Relaxed structures from a DFT study of the fcc Rh(111) / 7.1 O atoms per nm² / fcc Rh(111) junction

They can include metastable forms and reference structures, such as a clean host or a free molecule. Learned potentials proposed many of the starting structures, and made any amorphous part.

One of the parted halves (ORh36), relaxed in r2SCAN with the first 18 atoms held:
37
Lattice="8.0627 0 0 -4.0313 6.9825 0 0 0 34" pbc="T T F"
Rh 0 1.552 6.5
Rh 2.688 1.552 6.5
Rh 5.375 1.552 6.5
Rh -1.344 3.879 6.5
Rh 1.344 3.879 6.5
Rh 4.031 3.879 6.5
Rh -2.688 6.207 6.5
Rh 0 6.207 6.5
Rh 2.688 6.207 6.5
Rh 1.344 0.776 8.694
Rh 4.031 0.776 8.694
Rh 6.719 0.776 8.694
Rh 0 3.103 8.694
Rh 2.688 3.103 8.694
Rh 5.375 3.103 8.694
Rh -1.344 5.431 8.694
Rh 1.344 5.431 8.694
Rh 4.031 5.431 8.694
Rh -1.34 2.325 10.84
Rh 4.028 2.325 10.84
Rh -2.687 4.656 10.838
Rh 0.003 4.656 10.834
Rh 2.685 4.656 10.834
Rh 1.344 6.978 10.833
Rh 1.344 2.331 10.861
Rh -1.339 6.977 10.859
Rh 4.026 6.977 10.859
Rh -0.005 1.555 13.002
Rh 2.693 1.554 13.002
Rh 5.375 1.596 13.004
Rh -1.381 3.86 13.002
Rh 4.069 3.86 13.002
Rh -2.687 6.199 13.003
Rh 1.343 3.851 13.092
Rh -0.026 6.225 13.09
Rh 2.713 6.225 13.091
O 1.343 5.432 14.285

One of the parted halves (O3Rh52), relaxed in r2SCAN with the first 18 atoms held:
55
Lattice="8.0627 0 0 -4.0313 6.9825 0 0 0 34" pbc="T T F"
Rh 2.629 0.037 24.205
Rh 5.316 0.037 24.205
Rh 8.004 0.037 24.205
Rh 1.285 2.365 24.205
Rh 3.973 2.365 24.205
Rh 6.66 2.365 24.205
Rh -0.059 4.692 24.205
Rh 2.629 4.692 24.205
Rh 5.316 4.692 24.205
Rh -0.059 1.589 26.399
Rh 2.629 1.589 26.399
Rh 5.316 1.589 26.399
Rh -1.403 3.916 26.399
Rh 1.285 3.916 26.399
Rh 3.973 3.916 26.399
Rh -2.746 6.244 26.399
Rh -0.059 6.244 26.399
Rh 2.629 6.244 26.399
O 5.248 0.231 14.321
O 3.984 3.985 14.426
O -0.13 4.504 14.427
Rh 2.673 3.078 15.428
Rh 1.21 5.471 15.408
Rh 3.887 0.828 15.51
Rh 6.724 0.769 15.484
Rh -0.004 3.03 15.471
Rh 4.058 5.492 15.473
Rh 1.288 0.808 15.557
Rh 3.996 2.384 17.627
Rh 6.645 2.391 17.592
Rh 5.312 4.706 17.635
Rh -1.391 6.977 17.624
Rh 5.302 0.035 17.684
Rh 8 0.034 17.669
Rh 1.31 2.379 17.67
Rh -0.094 4.698 17.658
Rh 2.613 4.702 17.651
Rh 2.622 1.58 19.833
Rh 5.313 1.602 19.813
Rh -1.41 3.907 19.809
Rh 1.285 3.908 19.826
Rh 3.97 3.913 19.814
Rh -0.068 6.245 19.828
Rh 2.634 6.246 19.825
Rh -2.744 6.252 19.838
Rh -0.068 1.599 19.858
Rh 1.285 0.81 22.02
Rh 3.974 0.808 22.038
Rh 6.653 0.811 22.035
Rh -0.061 3.145 22.04
Rh 2.63 3.147 22.013
Rh 5.315 3.143 22.029
Rh -1.401 5.466 22.034
Rh 1.283 5.47 22.045
Rh 3.967 5.468 22.04
